Relaxed structures from a DFT study of the gas-phase protolysis Ir(acac)3 + HCl → Ir(acac)2Cl + Hacac; Hacac: acetylacetone (enol), acac: acetylacetonate

They can include metastable forms and fragments. Learned potentials proposed many of the starting structures.

A free molecule (15 C, 21 H, 1 Ir and 6 O atoms, singlet), relaxed in ωB97X-D3(BJ):
43
pbc="F F F"
Ir 0 0.001 0
C 3.336 2.461 1.042
H 3.842 3.283 0.519
H 2.958 2.82 2.011
H 4.061 1.659 1.25
C 2.188 1.888 0.247
O 1.569 0.947 0.836
C 1.905 2.411 -1.028
H 2.547 3.222 -1.374
C 0.884 2.003 -1.904
C 0.732 2.695 -3.237
H 0.782 1.944 -4.04
H -0.264 3.161 -3.285
H 1.501 3.461 -3.402
O 0.031 1.082 -1.699
C -0.622 -1.93 3.762
H -1.233 -1.668 4.636
H -0.937 -2.91 3.373
H 0.432 -2.021 4.066
C -0.725 -0.906 2.657
O -0.047 -1.193 1.62
C -1.522 0.238 2.85
H -2.034 0.317 3.808
C -1.73 1.289 1.939
C -2.63 2.437 2.328
H -3.028 2.332 3.346
H -2.066 3.379 2.25
H -3.464 2.494 1.613
O -1.231 1.395 0.774
C -2.896 -2.528 -1.868
H -2.803 -3.453 -2.451
H -3.407 -1.764 -2.474
H -3.519 -2.713 -0.98
C -1.558 -1.986 -1.427
O -1.634 -0.936 -0.714
C -0.382 -2.65 -1.822
H -0.511 -3.542 -2.435
C 0.941 -2.288 -1.512
C 2.079 -3.135 -2.027
H 2.765 -2.501 -2.609
H 2.645 -3.53 -1.17
H 1.733 -3.97 -2.651
O 1.312 -1.29 -0.817

A free molecule (10 C, 1 Cl, 14 H, 1 Ir and 4 O atoms, singlet), relaxed in ωB97X-D3(BJ):
30
pbc="F F F"
Ir 0.129 0.067 0.197
C 2.928 -2.974 -0.869
H 2.191 -3.697 -1.253
H 3.206 -3.298 0.145
H 3.814 -2.979 -1.517
C 2.275 -1.617 -0.797
O 1.31 -1.549 0.035
C 2.753 -0.571 -1.603
H 3.585 -0.805 -2.267
C 2.298 0.759 -1.605
C 2.977 1.779 -2.483
H 3.857 1.371 -2.996
H 3.272 2.645 -1.872
H 2.251 2.136 -3.23
O 1.337 1.228 -0.91
C -2.93 -1.757 2.55
H -3.137 -2.592 1.863
H -2.298 -2.148 3.361
H -3.875 -1.384 2.964
C -2.172 -0.694 1.797
O -1.019 -1.065 1.394
C -2.75 0.572 1.607
H -3.752 0.719 2.012
C -2.15 1.682 0.99
C -2.887 2.996 0.935
H -3.834 2.969 1.491
H -3.09 3.239 -0.119
H -2.243 3.791 1.338
O -0.994 1.713 0.451
Cl -1.05 -0.535 -1.607

The products' complex (15 C, 1 Cl, 22 H, 1 Ir and 6 O atoms, singlet), relaxed in ωB97X-D3(BJ):
45
pbc="F F F"
Ir -0.321 0.622 -0.214
C 3.438 0.602 1.874
H 4.451 0.908 1.581
H 3.115 1.194 2.744
H 3.449 -0.455 2.184
C 2.434 0.78 0.761
O 1.255 0.409 1.059
C 2.857 1.317 -0.468
H 3.908 1.595 -0.543
C 2.068 1.527 -1.615
C 2.704 2.118 -2.85
H 2.5 1.467 -3.713
H 2.231 3.09 -3.058
H 3.788 2.257 -2.741
O 0.832 1.264 -1.748
C -2.961 0.057 3.084
H -3.363 0.756 3.829
H -3.795 -0.415 2.542
H -2.399 -0.742 3.589
C -2.064 0.739 2.081
O -1.473 -0.057 1.285
C -1.953 2.141 2.09
H -2.539 2.668 2.843
C -1.166 2.94 1.244
C -1.174 4.438 1.418
H -1.727 4.752 2.313
H -0.139 4.804 1.472
H -1.639 4.89 0.528
O -0.411 2.54 0.298
C -1.335 -5.509 -0.401
H -1.232 -6.007 -1.373
H -2.374 -5.598 -0.05
H -0.692 -6.009 0.34
C -0.965 -4.061 -0.481
O -1.062 -3.435 0.677
C -0.575 -3.45 -1.652
H -0.546 -4.039 -2.567
C -0.264 -2.054 -1.716
C 0.044 -1.392 -3.02
H -0.606 -0.51 -3.128
H 1.081 -1.027 -2.997
H -0.09 -2.083 -3.862
O -0.245 -1.398 -0.636
Cl -2.217 0.849 -1.541
H -0.824 -2.481 0.537

The reactants' complex (15 C, 1 Cl, 22 H, 1 Ir and 6 O atoms, singlet), relaxed in ωB97X-D3(BJ):
45
pbc="F F F"
Ir -0.164 0.024 0.019
C 3.129 2.544 1.04
H 3.503 3.477 0.6
H 2.81 2.72 2.078
H 3.942 1.801 1.06
C 1.982 1.959 0.257
O 1.4 0.985 0.837
C 1.667 2.487 -1.007
H 2.28 3.32 -1.35
C 0.665 2.043 -1.887
C 0.499 2.724 -3.224
H 0.627 1.978 -4.024
H -0.527 3.116 -3.301
H 1.216 3.541 -3.37
O -0.157 1.091 -1.687
C -0.679 -1.852 3.823
H -1.273 -1.582 4.706
H -0.988 -2.843 3.46
H 0.383 -1.922 4.105
C -0.819 -0.849 2.704
O -0.18 -1.158 1.649
C -1.606 0.3 2.901
H -2.085 0.4 3.875
C -1.844 1.333 1.978
C -2.729 2.49 2.371
H -3.102 2.402 3.4
H -2.163 3.428 2.265
H -3.581 2.54 1.676
O -1.383 1.416 0.794
C -3.081 -2.527 -1.793
H -2.999 -3.49 -2.313
H -3.562 -1.795 -2.461
H -3.724 -2.636 -0.908
C -1.74 -1.983 -1.367
O -1.803 -0.926 -0.67
C -0.565 -2.659 -1.767
H -0.707 -3.56 -2.364
C 0.759 -2.303 -1.491
C 1.884 -3.156 -2.018
H 2.526 -2.55 -2.676
H 2.51 -3.493 -1.178
H 1.515 -4.028 -2.573
O 1.14 -1.285 -0.81
Cl 4.156 -0.648 -0.699
H 2.867 -0.872 -0.659
